Relaxed surfaces of Ge3Ru2O10 (Cmmm)

Miller indices refer to the conventional cell with roughly a = 31.5 Å, b = 6.3 Å, c = 3.0 Å. A slab's termination, or an adsorbate's site, needn't be the most stable one. Unless it was free, the lattice is the bulk crystal's, which may come from another functional.

A (100) slab with H added as an adsorbate (12 Ge, 1 H, 40 O and 8 Ru atoms), relaxed in RPBE with the first 34 atoms held:
61
Lattice="6.0073 0 0 0 6.4402 0 0 0 29.8284" pbc="T T F"
O 0 0 5.946
O 3.004 0 5.946
Ge 1.502 0 7.029
Ge 4.505 0 7.029
O 1.502 2.038 7.001
O 4.505 2.038 7.001
O 1.502 4.403 7.001
O 4.505 4.403 7.001
Ge 0 3.22 7.275
Ge 3.004 3.22 7.275
O 0 0 8.422
O 3.004 0 8.422
O 0 3.22 9.123
O 3.004 3.22 9.123
Ge 0 0 10.354
Ge 3.004 0 10.354
O 1.502 1.24 10.366
O 4.505 1.24 10.366
Ge 1.502 3.22 10.358
Ge 4.505 3.22 10.358
O 1.502 5.201 10.366
O 4.505 5.201 10.366
O 0 3.22 11.583
O 3.004 3.22 11.583
O 0 0 12.307
O 3.004 0 12.307
Ru 1.502 0 13.601
Ru 4.505 0 13.601
O 1.502 1.946 13.617
O 4.505 1.946 13.617
O 1.502 4.494 13.617
O 4.505 4.494 13.617
Ru 0 3.22 13.651
Ru 3.004 3.22 13.651
O 0 0.001 14.916
O 3.004 0.001 14.927
O 0 3.216 15.578
O 3.004 3.215 15.576
Ru 1.5 3.217 16.845
Ru 4.507 3.217 16.845
O 1.503 1.274 16.907
O 4.504 1.274 16.907
O 1.504 5.16 16.897
O 4.503 5.16 16.897
Ru 0 6.436 16.868
Ru 3.004 6.437 16.884
O 0 3.228 18.217
O 3.004 3.223 18.195
O 0 6.413 18.951
O 3.004 6.426 19.093
Ge 0 3.205 20.018
Ge 3.004 3.193 19.987
O 1.509 2.003 20.35
O 4.499 2.003 20.35
Ge 1.442 6.427 20.266
Ge 4.566 6.427 20.266
O 1.518 4.396 20.4
O 4.49 4.396 20.4
O 0 6.422 21.441
O 3.004 0.056 21.574
H 3.004 5.782 22.233

A (100) slab with H added as an adsorbate (12 Ge, 1 H, 40 O and 8 Ru atoms), relaxed in RPBE with the first 34 atoms held:
61
Lattice="6.0073 0 0 0 6.4402 0 0 0 29.8284" pbc="T T F"
O 0 0 5.946
O 3.004 0 5.946
Ge 1.502 0 7.029
Ge 4.505 0 7.029
O 1.502 2.038 7.001
O 4.505 2.038 7.001
O 1.502 4.403 7.001
O 4.505 4.403 7.001
Ge 0 3.22 7.275
Ge 3.004 3.22 7.275
O 0 0 8.422
O 3.004 0 8.422
O 0 3.22 9.123
O 3.004 3.22 9.123
Ge 0 0 10.354
Ge 3.004 0 10.354
O 1.502 1.24 10.366
O 4.505 1.24 10.366
Ge 1.502 3.22 10.358
Ge 4.505 3.22 10.358
O 1.502 5.201 10.366
O 4.505 5.201 10.366
O 0 3.22 11.583
O 3.004 3.22 11.583
O 0 0 12.307
O 3.004 0 12.307
Ru 1.502 0 13.601
Ru 4.505 0 13.601
O 1.502 1.946 13.617
O 4.505 1.946 13.617
O 1.502 4.494 13.617
O 4.505 4.494 13.617
Ru 0 3.22 13.651
Ru 3.004 3.22 13.651
O 0 0 14.927
O 3.004 0 14.916
O 0 3.22 15.576
O 3.004 3.22 15.577
Ru 1.503 3.22 16.844
Ru 4.504 3.22 16.844
Ru 0 0 16.882
Ru 3.004 0 16.869
O 1.5 1.277 16.902
O 4.508 1.277 16.902
O 1.5 5.164 16.902
O 4.508 5.164 16.902
O 0 3.22 18.196
O 3.004 3.22 18.208
O 3.004 0 18.955
O 0 0 19.109
Ge 0 3.22 19.99
Ge 3.004 3.22 20.008
Ge 1.566 0 20.269
Ge 4.441 0 20.269
O 1.498 2.024 20.368
O 4.509 2.024 20.368
O 1.498 4.416 20.368
O 4.509 4.416 20.368
O 0 0 21.522
O 3.004 0 21.452
H 0 0 22.491

A (100) slab with OH added as an adsorbate (12 Ge, 1 H, 41 O and 8 Ru atoms, net moment 0.6 μB), relaxed in RPBE with the first 34 atoms held:
62
Lattice="6.0073 0 0 0 6.4402 0 0 0 29.8284" pbc="T T F"
O 0 0 5.946
O 3.004 0 5.946
Ge 1.502 0 7.029
Ge 4.505 0 7.029
O 1.502 2.038 7.001
O 4.505 2.038 7.001
O 1.502 4.403 7.001
O 4.505 4.403 7.001
Ge 0 3.22 7.275
Ge 3.004 3.22 7.275
O 0 0 8.422
O 3.004 0 8.422
O 0 3.22 9.123
O 3.004 3.22 9.123
Ge 0 0 10.354
Ge 3.004 0 10.354
O 1.502 1.24 10.366
O 4.505 1.24 10.366
Ge 1.502 3.22 10.358
Ge 4.505 3.22 10.358
O 1.502 5.201 10.366
O 4.505 5.201 10.366
O 0 3.22 11.583
O 3.004 3.22 11.583
O 0 0 12.307
O 3.004 0 12.307
Ru 1.502 0 13.601
Ru 4.505 0 13.601
O 1.502 1.946 13.617
O 4.505 1.946 13.617
O 1.502 4.494 13.617
O 4.505 4.494 13.617
Ru 0 3.22 13.651
Ru 3.004 3.22 13.651
O 0 6.437 14.941
O 3.004 6.436 14.951
O 0 3.224 15.543
O 3.004 3.226 15.602
Ru 0 0.003 16.934
O 1.491 1.267 16.909
O 4.516 1.269 16.909
Ru 1.486 3.221 16.88
Ru 4.522 3.221 16.881
O 1.489 5.176 16.928
O 4.518 5.175 16.928
Ru 3.004 0.002 16.965
O 3.003 3.217 18.007
O 0 3.202 18.222
O 0 0.033 18.935
O 3.004 0.027 18.917
Ge 0 3.234 20.048
O 1.5 2.038 20.345
O 4.507 2.039 20.345
O 1.486 4.435 20.286
O 4.522 4.435 20.286
Ge 1.485 0.013 20.368
Ge 4.522 0.013 20.367
Ge 3.004 3.24 20.743
O 0 0.005 21.447
O 3.004 6.413 21.418
O 3.004 3.283 22.521
H 3.001 4.219 22.8

A (100) slab (12 Ge, 40 O and 8 Ru atoms, net moment 0.5 μB), relaxed in RPBE with the first 34 atoms held:
60
Lattice="6.0073 0 0 0 6.4402 0 0 0 29.8284" pbc="T T F"
O 0 0 5.946
O 3.004 0 5.946
Ge 1.502 0 7.029
Ge 4.505 0 7.029
O 1.502 2.038 7.001
O 4.505 2.038 7.001
O 1.502 4.403 7.001
O 4.505 4.403 7.001
Ge 0 3.22 7.275
Ge 3.004 3.22 7.275
O 0 0 8.422
O 3.004 0 8.422
O 0 3.22 9.123
O 3.004 3.22 9.123
Ge 0 0 10.354
Ge 3.004 0 10.354
O 1.502 1.24 10.366
O 4.505 1.24 10.366
Ge 1.502 3.22 10.358
Ge 4.505 3.22 10.358
O 1.502 5.201 10.366
O 4.505 5.201 10.366
O 0 3.22 11.583
O 3.004 3.22 11.583
O 0 0 12.307
O 3.004 0 12.307
Ru 1.502 0 13.601
Ru 4.505 0 13.601
O 1.502 1.946 13.617
O 4.505 1.946 13.617
O 1.502 4.494 13.617
O 4.505 4.494 13.617
Ru 0 3.22 13.651
Ru 3.004 3.22 13.651
O 0 0.001 14.939
O 3.004 0 14.941
O 0 3.224 15.575
O 3.004 3.225 15.575
Ru 1.502 3.225 16.846
Ru 4.505 3.225 16.846
Ru 0 0.005 16.936
Ru 3.004 0.005 16.937
O 1.501 1.283 16.909
O 4.506 1.284 16.908
O 1.501 5.167 16.913
O 4.506 5.166 16.912
O 0 3.222 18.176
O 3.003 3.224 18.176
O 0 0.009 18.937
O 3.004 0.009 18.935
Ge 0 3.226 19.998
Ge 3.004 3.228 19.998
O 1.502 2.039 20.308
O 4.505 2.04 20.308
O 1.502 4.416 20.304
O 4.506 4.416 20.304
Ge 1.501 0.007 20.352
Ge 4.506 0.006 20.352
O 0 0.006 21.425
O 3.004 0.004 21.423
